Relaxed structures from a DFT study of an O vacancy near the interface of Al2O3 on Al0.25Ga0.75N(0001)

They can include metastable forms and reference structures, such as a clean host or a free molecule. Learned potentials proposed many of the starting structures, and made any amorphous part.

A periodic cell (Al142Ga112H8N150O157, charge +2), relaxed in HSE06:
569
Lattice="11.037 11.47 0 -11.92 11.47 0 -0.3357 -0.4538 23.5157" pbc="T T T"
N -8.44 12.36 0.019
N 3.056 12.383 0.01
N -6.356 14.656 0.044
N 2.513 4.008 0.114
N -3.646 5.483 0.115
N 0.798 10.1 0.085
N 2.107 15.473 0.094
N -0.964 16.262 0.114
N -4.084 16.964 0.062
N 0.35 21.567 0.067
N 0.35 1.686 0.211
N -0.537 4.799 0.156
N 4.698 6.3 0.206
N -4.581 8.586 0.224
N 6.915 8.594 0.18
N 3.942 9.348 0.242
N -0.088 13.156 0.211
N -3.204 13.872 0.166
N 8.281 13.861 0.2
N 5.16 14.634 0.243
N 4.25 17.75 0.233
N 1.722 7.091 0.289
N -7.545 9.331 0.254
N -2.373 10.926 0.349
N 9.106 10.922 0.325
N -5.397 11.637 0.334
N 6.087 11.632 0.345
N 1.289 18.555 0.281
N -1.883 19.313 0.318
N -1.453 7.842 0.369
Al -6.758 12.934 0.732
Ga -9.743 13.656 0.727
Ga 1.732 13.659 0.732
Ga -4.585 15.192 0.691
Ga -0.999 3.003 0.781
Ga 4.305 4.47 0.766
Ga 1.219 5.262 0.821
Ga -1.917 6.003 0.848
Ga -4.952 6.76 0.814
Al 3.477 7.587 0.846
Ga -8.922 10.63 0.764
Ga 2.559 10.635 0.76
Ga -0.534 11.343 0.825
Al 4.724 12.892 0.814
Ga -1.452 14.477 0.76
Ga 6.961 15.194 0.803
Ga 3.856 15.953 0.843
Ga 0.782 16.728 0.8
Ga -2.354 17.471 0.802
Ga -5.388 18.235 0.776
Ga -0.973 22.812 0.813
Ga 0.345 8.359 0.872
Ga -2.831 9.1 0.926
Ga 8.662 9.091 0.895
Al -5.833 9.842 0.877
Al 5.662 9.829 0.866
Al -3.649 12.191 0.894
Al 7.84 12.178 0.909
Al 3.034 19.053 0.86
Ga -0.094 19.826 0.853
N -0.967 2.971 2.73
N 4.304 4.495 2.725
N 6.514 6.799 2.731
N 3.389 7.569 2.733
N -8.937 10.672 2.725
N 2.543 10.676 2.721
N -6.759 12.868 2.678
N 4.719 12.852 2.724
N -9.774 13.643 2.704
N 1.706 13.645 2.703
N -1.414 14.443 2.71
N -4.534 15.199 2.689
N 2.948 19.034 2.745
N 1.232 5.307 2.771
N -1.876 6.016 2.796
N -4.968 6.797 2.765
N 0.384 8.312 2.809
N -2.768 9.094 2.839
N 8.717 9.089 2.811
N -5.833 9.894 2.762
N 5.653 9.888 2.751
N -0.54 11.374 2.765
N 10.94 11.372 2.755
N 7.793 12.149 2.783
N -3.69 12.156 2.772
N 6.961 15.197 2.76
N 3.862 15.963 2.775
N 0.794 16.772 2.752
N -2.316 17.484 2.756
N -0.057 19.778 2.792
Ga 2.542 3.978 3.349
Ga 4.743 6.287 3.347
Ga 3.86 9.37 3.349
Al -5.43 11.657 3.346
Al -8.485 12.404 3.339
Ga -6.294 14.668 3.319
Ga 0.364 1.696 3.362
Ga -0.533 4.75 3.397
Ga -3.652 5.515 3.398
Al 1.676 7.049 3.381
Ga -1.419 7.813 3.398
Ga -4.541 8.585 3.422
Ga 6.947 8.575 3.404
Ga -7.623 9.372 3.358
Ga 0.801 10.12 3.404
Ga -2.328 10.895 3.404
Ga 9.16 10.883 3.399
Al 6.059 11.64 3.362
Al 2.985 12.4 3.357
Ga -0.088 13.172 3.358
Ga -3.198 13.949 3.355
Ga 8.3 13.935 3.388
Ga 5.19 14.661 3.353
Ga 2.09 15.448 3.366
Ga -0.979 16.221 3.376
Ga -4.097 16.974 3.352
Ga 4.299 17.765 3.38
Al 1.231 18.517 3.376
Ga -1.859 19.276 3.378
Ga 0.36 21.586 3.399
N -5.406 11.648 5.249
N 0.311 1.72 5.319
N -2.697 2.473 5.339
N 2.539 3.978 5.301
N -3.672 5.551 5.342
N -6.692 6.319 5.332
N 4.788 6.317 5.306
N 1.66 7.038 5.279
N -1.449 7.842 5.347
N -7.645 9.389 5.309
N 3.835 9.389 5.299
N -10.657 10.126 5.344
N 0.82 10.129 5.35
N 9.17 10.836 5.349
N 6.077 11.644 5.256
N -8.519 12.367 5.259
N 2.954 12.37 5.265
N -0.136 13.194 5.315
N -3.146 13.946 5.316
N -6.283 14.685 5.28
N 5.197 14.685 5.302
N 2.092 15.449 5.31
N -0.999 16.18 5.335
N -4.115 17.014 5.306
N 1.216 18.506 5.274
N -1.89 19.308 5.329
N -0.556 4.71 5.355
N -4.499 8.565 5.373
N 6.985 8.562 5.354
N -2.314 10.842 5.357
Ga 2.095 2.192 5.943
Ga -4.066 3.736 5.927
Ga 4.315 4.509 5.886
Ga 1.221 5.256 5.95
Ga -1.875 6.031 5.933
Al -4.956 6.812 5.927
Al 6.525 6.805 5.901
Ga -8.061 7.587 5.921
Ga 3.424 7.584 5.911
Ga 0.343 8.328 5.938
Al -2.751 9.088 5.937
Al 8.731 9.084 5.928
Ga -5.855 9.872 5.925
Ga 5.628 9.863 5.915
Al -8.933 10.632 5.927
Al 2.548 10.632 5.922
Ga 7.843 12.143 5.931
Ga -3.643 12.152 5.929
Ga -6.749 12.9 5.901
Ga 4.73 12.895 5.904
Ga 1.646 13.664 5.945
Al -1.425 14.432 5.938
Ga -4.513 15.206 5.91
Ga 3.87 15.979 5.897
Ga 0.77 16.729 5.949
Ga -2.323 17.498 5.913
Ga -0.101 19.798 5.934
Ga -0.092 -0.084 5.96
Al -0.972 2.958 5.951
Ga -0.539 11.391 5.96
N 4.267 4.5 7.83
N -4.95 6.811 7.815
N 6.531 6.807 7.789
N -2.73 9.099 7.835
N 8.752 9.1 7.824
N -8.913 10.605 7.831
N 2.57 10.611 7.82
N 3.824 15.969 7.836
N -0.06 -0.052 7.918
N 2.061 2.227 7.922
N -0.976 2.909 7.86
N -4.041 3.708 7.877
N 1.25 5.23 7.929
N -1.861 6.019 7.876
N -8.054 7.626 7.873
N 3.428 7.626 7.866
N 0.346 8.315 7.89
N -5.897 9.876 7.88
N 5.584 9.874 7.864
N -0.505 11.421 7.921
N -3.641 12.174 7.894
N 7.842 12.173 7.886
N -6.759 12.915 7.857
N 4.719 12.916 7.853
N 1.614 13.702 7.918
N -1.429 14.381 7.85
N -4.488 15.172 7.866
N 0.802 16.702 7.924
N -2.307 17.486 7.856
N -0.098 19.788 7.884
Al -2.729 2.451 8.441
Ga -6.732 6.303 8.409
Ga 4.757 6.305 8.4
Ga -4.518 8.62 8.446
Ga 6.963 8.615 8.428
Al -3.178 13.923 8.448
Ga -6.297 14.708 8.429
Ga 5.184 14.707 8.427
Al 0.332 1.687 8.528
Al 2.569 3.972 8.468
Ga -0.571 4.723 8.497
Ga -3.637 5.529 8.47
Ga 1.68 7.053 8.502
Ga -1.424 7.801 8.506
Al -7.626 9.376 8.479
Al 3.855 9.38 8.463
Ga -10.673 10.095 8.532
Ga 0.815 10.098 8.511
Ga -2.29 10.882 8.497
Ga 9.194 10.885 8.496
Ga -5.424 11.661 8.513
Ga 6.059 11.661 8.494
Ga -8.522 12.389 8.502
Ga 2.954 12.397 8.495
Al -0.116 13.169 8.517
Al 2.123 15.446 8.466
Ga -1.02 16.195 8.492
Ga -4.082 16.995 8.454
Ga 1.23 18.528 8.504
Ga -1.866 19.265 8.498
N -2.701 2.476 10.317
N -6.723 6.28 10.329
N 4.767 6.29 10.32
N -3.15 13.944 10.336
N 2.644 3.982 10.384
N -3.662 5.549 10.43
N -4.533 8.687 10.388
N 6.945 8.691 10.363
N -7.625 9.404 10.384
N 3.854 9.418 10.363
N 9.214 10.887 10.448
N -6.325 14.746 10.371
N 5.167 14.742 10.362
N 2.202 15.457 10.377
N -4.112 17.005 10.405
N -1.863 19.232 10.448
N 0.309 1.68 10.475
N -0.606 4.704 10.473
N 1.693 7.026 10.489
N -1.413 7.771 10.465
N -10.631 10.046 10.501
N 0.866 10.053 10.475
N -2.265 10.87 10.455
N -5.46 11.668 10.492
N 6.022 11.674 10.461
N -8.544 12.356 10.476
N 2.928 12.374 10.463
N -0.139 13.168 10.465
N -1.051 16.174 10.465
N 1.243 18.501 10.479
Ga -4.067 3.719 10.889
Ga 1.229 5.195 10.884
Ga -4.996 6.86 10.94
Ga 6.505 6.864 10.945
Ga -4.524 15.191 10.897
Ga 0.784 16.675 10.875
Ga 2.091 2.22 11.028
Al -1.021 2.927 11.001
Al 4.371 4.576 10.956
Ga -7.997 7.586 10.986
Ga 3.499 7.601 10.967
Ga -2.736 9.097 11.028
Ga 8.747 9.11 10.995
Al -5.881 9.886 10.999
Al 5.605 9.899 10.96
Ga -3.633 12.161 11.043
Ga 7.843 12.169 11.029
Ga -6.798 12.992 11.027
Ga 4.686 12.987 11.007
Ga 1.643 13.71 11.032
Al -1.465 14.411 11.011
Al 3.937 16.027 10.956
Ga 0.352 8.272 11.105
Al -8.929 10.599 11.105
Al 2.563 10.619 11.093
Ga -0.485 11.314 11.102
Ga -0.109 19.729 11.137
Ga -1.931 6.019 11.167
Ga -11.979 11.291 11.176
Ga -2.388 17.484 11.159
H -3.54 12.221 12.581
H 7.889 12.265 12.569
O 1.118 4.972 12.726
O -4.956 7.302 12.729
O 6.61 7.319 12.717
O -6.115 9.806 12.744
O 5.367 9.86 12.702
O -4.612 14.845 12.745
O 6.924 14.851 12.721
O 4.281 16.202 12.719
O -7.219 16.28 12.721
O 0.697 16.463 12.709
O -1.059 2.932 12.825
O -7.654 7.411 12.8
O 3.859 7.476 12.776
O 4.314 13.498 12.83
O -7.193 13.551 12.84
O -1.517 14.444 12.849
O -2.851 20.436 12.822
O -2.446 8.884 12.883
O -8.871 10.784 12.908
O -0.174 10.789 12.904
O 2.632 10.85 12.897
O 1.882 2.382 12.96
O -2.428 6.153 13.045
O 1.433 13.899 12.962
O -2.918 17.574 12.998
O -0.222 19.354 13.046
O -0.675 22.216 12.988
O 0.222 7.933 13.056
Al -3.429 7.546 13.543
Al -3.753 19.113 13.549
Al 0.534 3.467 13.586
Al 5.281 14.858 13.576
Al -6.286 14.951 13.572
Al 0.073 15.03 13.644
Al -2.711 2.759 13.694
Al 0.797 6.387 13.745
Al -6.218 8.183 13.74
Al 5.337 8.25 13.676
Al -3.153 14.349 13.681
Al 3.94 6.041 13.815
Al -0.827 9.336 13.796
Al -7.297 10.65 13.785
Al 4.205 10.673 13.774
Al 3.474 17.407 13.794
Al 0.347 17.84 13.773
Al 2.897 13.663 13.937
Al -1.34 20.684 13.934
Al -8.596 13.638 13.981
Al -10.341 11.176 14.197
Al 1.17 11.281 14.151
O -0.429 5.502 14.612
O 8.243 12.675 14.596
O -3.343 12.768 14.604
O -0.843 16.818 14.593
O 2.344 6.215 14.659
O 6.962 8.547 14.745
O -6.4 11.853 14.714
O 1.902 17.61 14.656
Al -2.223 5.599 14.802
O 4.255 9.278 14.84
O 5.073 11.825 14.781
O 3.679 15.035 14.816
O -7.876 15.081 14.818
Al -2.618 17.167 14.794
O -6.467 6.652 14.947
O 5.086 6.757 14.915
O -4.439 8.29 14.936
O -7.232 9.263 14.861
O -1.921 10.276 14.928
O -0.077 12.365 14.947
O -2.379 3.824 15.024
O -8.839 12.192 15.017
O 2.608 12.271 15.023
O 6.253 14.289 15.008
O -2.961 15.406 15.028
O -2.348 19.06 14.99
O 0.425 0.818 15.069
O 0.847 9.804 15.11
O 9.488 10.185 15.127
O -5.387 14.491 15.089
O 0.3 21.139 15.12
O -4.016 5.658 15.207
Al -1.81 11.971 15.176
Al -5.008 12.758 15.236
O 0.796 3.381 15.335
Al 9.719 11.908 15.283
O -2.011 7.751 15.383
Al 6.596 12.488 15.391
O 0.403 14.859 15.384
O -4.416 17.325 15.527
Al -3.116 9.246 15.681
Al 8.017 9.517 15.831
Al 6.502 7.238 16.006
Al -3.981 4.04 16.081
Al -5.062 6.886 16.077
Al -0.169 4.684 16.244
Al -4.454 15.64 16.193
Al -7.388 12.17 16.326
Al 4.072 12.213 16.298
Al -0.581 16.229 16.328
Al 2.28 6.415 16.421
O 7.259 10.981 16.395
Al 1.87 17.844 16.41
Al 4.05 9.025 16.529
Al 0.001 13.433 16.451
Al 3.833 15.339 16.548
Al 0.532 1.94 16.555
Al -7.462 9.024 16.554
Al -7.601 15.37 16.561
O -1.734 5.584 16.718
O -8.995 8.114 16.718
O 2.503 8.148 16.728
O -1.689 12.809 16.686
O -1.195 1.322 16.784
O 0.578 6.298 16.791
Al 1.108 9.318 16.762
O -3.877 10.274 16.793
O -2.203 17.134 16.802
Al 0.522 20.598 16.768
Al -1.042 7.22 16.866
O -5.571 12.534 16.877
O 0.26 17.629 16.887
Al -2.288 18.927 16.917
O 5.689 12.772 16.988
O -3.949 19.629 16.979
O -7.95 13.718 17.134
O 5.426 15.781 17.106
O 5.302 7.95 17.217
O -6.212 7.956 17.192
O 3.389 13.742 17.16
O -6.028 15.919 17.239
O 3.153 5.125 17.253
O -0.519 8.878 17.273
O -7.537 10.654 17.289
O 3.894 10.666 17.262
O 2.776 16.588 17.283
O -1.141 20.255 17.296
O -0.167 3.43 17.522
O -0.638 14.872 17.54
O -3.073 3.728 17.623
O -4.206 6.398 17.637
O -3.461 15.156 17.666
Al -4.593 11.464 17.804
Al -1.922 2.439 17.948
Al 6.708 11.75 17.909
O 0.94 12.663 17.859
O -10.362 12.802 17.944
Al -2.374 13.81 17.949
Al -2.576 5.437 18.393
O -9.941 9.817 18.353
O 1.624 9.841 18.429
Al 2.351 13.497 18.489
Al -5.175 5.24 18.562
O -3.418 12.469 18.597
O 8.01 12.597 18.642
Al -2.867 16.711 18.558
O -1.634 7.198 18.674
Al -8.659 13.703 18.779
O -2.22 18.552 18.837
Al 5.055 7.588 18.943
Al -6.416 7.652 18.916
Al -1.215 9.167 18.934
Al -1.646 20.737 18.959
O -5.58 10.704 19.095
O 5.853 10.708 19.058
Al -10.396 11.407 19.086
Al -6.058 16.022 19.069
O 2.085 3.589 19.206
O -6.753 5.916 19.198
O 8.664 10.045 19.211
Al -7.387 10.589 19.224
Al 4.014 10.57 19.181
O -0.675 10.897 19.17
Al 1.009 11.327 19.176
O 1.688 14.999 19.161
Al 2.484 16.724 19.189
O -1.088 22.446 19.162
Al 0.22 3.447 19.324
Al 2.904 5.216 19.254
O 4.613 5.924 19.269
O 1.648 6.561 19.318
O -7.764 8.749 19.269
O 3.725 8.721 19.263
Al -0.224 14.861 19.336
O 1.236 18.041 19.339
O -0.892 4.915 19.397
O -2.788 9.937 19.369
O 2.835 12.05 19.438
O -0.956 2.116 19.457
Al 1.926 8.356 19.546
O -8.53 12.004 19.466
O -1.377 13.511 19.457
O -7.164 14.676 19.536
O -1.296 16.314 19.483
Al 1.476 19.856 19.519
Al -2.104 11.827 19.594
Al 9.385 11.909 19.555
O -4.411 16.582 19.576
O -3.87 5.069 19.717
Al -0.212 6.562 19.728
Al 7.081 9.625 19.717
Al -0.651 18.056 19.671
O 6.479 8.027 19.802
Al -4.409 9.631 19.817
O -5.035 8.046 19.869
O -0.354 19.904 19.928
O 0.098 8.434 19.975
O -10.351 11.13 21.01
O 3.929 10.559 21.134
O 1.112 11.153 21.053
O 2.63 16.508 21.079
O 0.513 3.596 21.2
O 3.019 5.059 21.169
O -7.516 10.527 21.194
O -5.213 13.512 21.23
O 0.139 15.022 21.185
O -9.462 8.588 21.339
O -2.649 11.996 21.309
O 8.837 12.009 21.29
O 6.236 13.433 21.311
O 2.03 8.595 21.353
O -8.54 13.68 21.437
O 3.151 13.751 21.418
Al -6.719 14.334 21.425
O -6.153 16.169 21.411
O -1.116 17.758 21.44
O -2.554 3.728 21.548
Al -3.922 4.995 21.547
O -0.734 6.278 21.461
O 7.212 9.689 21.489
Al 2.751 11.893 21.546
O -2.978 15.239 21.476
O 5.288 16.04 21.536
Al -4.344 16.512 21.516
O -6.694 7.52 21.62
O 4.804 7.571 21.589
O -4.29 9.684 21.578
Al -8.755 11.851 21.554
O -3.915 18.314 21.598
O -1.91 20.673 21.618
Al 0.016 21.002 21.636
Al 2.213 3.567 21.741
O -3.507 6.833 21.654
Al 6.614 7.996 21.749
O -1.463 9.176 21.691
Al 0.447 9.511 21.662
Al 1.85 15.038 21.722
Al -1.323 15.94 21.725
Al -0.928 4.461 21.772
Al -4.893 7.985 21.803
Al -3.603 13.517 21.793
Al 7.882 13.494 21.82
Al 4.445 5.825 21.859
Al -7.836 8.912 21.901
Al 3.658 8.942 21.889
Al 4.879 14.289 21.89
Al 4.017 17.247 21.884
Al -2.746 10.383 22.045
Al 8.731 10.399 22.019
Al -2.303 18.93 22.007
Al -1.898 7.452 22.068
H 0.001 1.211 22.708
H -0.434 12.67 22.709
H 1.355 6.657 22.787
H -5.7 11.153 22.826
H 5.78 11.179 22.837
H 0.922 18.138 22.778
